Relaxed crystal structures

SnMo5O8 (P21/c), relaxed in r2SCAN:
{"group": "P2_1/c", "cell": {"a": 7.504, "b": 9.33, "c": 9.97, "beta": 109.8}, "sites": [["Sn", "4e", 0.7293, -0.0268, 0.4795], ["Mo", "4e", 0.1741, 0.1208, 0.8835], ["Mo", "4e", 0.81, 0.1301, 0.7982], ["Mo", "4e", 0.382, 0.1165, 0.1805], ["Mo", "4e", -0.0015, 0.1216, 0.0855], ["Mo", "4e", 0.6099, 0.1122, 0.9825], ["O", "4e", 0.6149, -0.0003, 0.1689], ["O", "4e", 0.0159, 0.0024, 0.2644], ["O", "4e", 0.402, -0.0045, 0.3505], ["O", "4e", 0.2028, 0.2461, 0.2213], ["O", "4e", 0.7987, 0.2462, 0.1214], ["O", "4e", 0.3955, 0.2437, 0.0188], ["O", "4e", 0.0052, 0.2658, 0.9328], ["O", "4e", 0.5969, 0.2523, 0.8237]]}

SnMoO4 (Pnna), relaxed in r2SCAN:
{"group": "Pnna", "cell": {"a": 5.725, "b": 11.515, "c": 5.064}, "sites": [["Sn", "4c", 0.25, 0, 0.2912], ["Mo", "4d", 0.6732, 0.25, 0.25], ["O", "8e", 0.3668, 0.2993, 0.5053], ["O", "8e", 0.592, 0.1056, 0.4006]]}

MgMo5O8 (P21/c), relaxed in r2SCAN:
{"group": "P2_1/c", "cell": {"a": 7.502, "b": 9.46, "c": 9.88, "beta": 113.17}, "sites": [["Mg", "4e", 0.7083, -0.0659, 0.5219], ["Mo", "4e", 0.1685, 0.1169, 0.8779], ["Mo", "4e", 0.8012, 0.1316, 0.7952], ["Mo", "4e", 0.3941, 0.1127, 0.1855], ["Mo", "4e", 0.0071, 0.1209, 0.0889], ["Mo", "4e", 0.6115, 0.1098, 0.9838], ["O", "4e", 0.6273, 0.0009, 0.1748], ["O", "4e", 0.0443, 0.0024, 0.2809], ["O", "4e", 0.4318, -0.01, 0.3555], ["O", "4e", 0.2168, 0.2413, 0.2296], ["O", "4e", 0.8075, 0.2403, 0.1264], ["O", "4e", 0.3978, 0.2371, 0.019], ["O", "4e", 0.0127, 0.2636, 0.9351], ["O", "4e", 0.6011, 0.2521, 0.8268]]}

LiGaMo4O8 (F-43m), relaxed in r2SCAN:
{"group": "F-43m", "cell": {"a": 8.477}, "sites": [["Li", "4a", 0, 0, 0], ["Ga", "4c", 0.25, 0.25, 0.25], ["Mo", "16e", 0.6126, 0.6126, 0.6126], ["O", "16e", 0.3697, 0.3697, 0.3697], ["O", "16e", 0.863, 0.863, 0.863]]}

Mo4SiO8 (F-43m), relaxed in r2SCAN:
{"group": "F-43m", "cell": {"a": 8.239}, "sites": [["Si", "4a", 0, 0, 0], ["Mo", "16e", 0.6073, 0.6073, 0.6073], ["O", "16e", 0.3659, 0.3659, 0.3659], ["O", "16e", 0.8833, 0.8833, 0.8833]]}
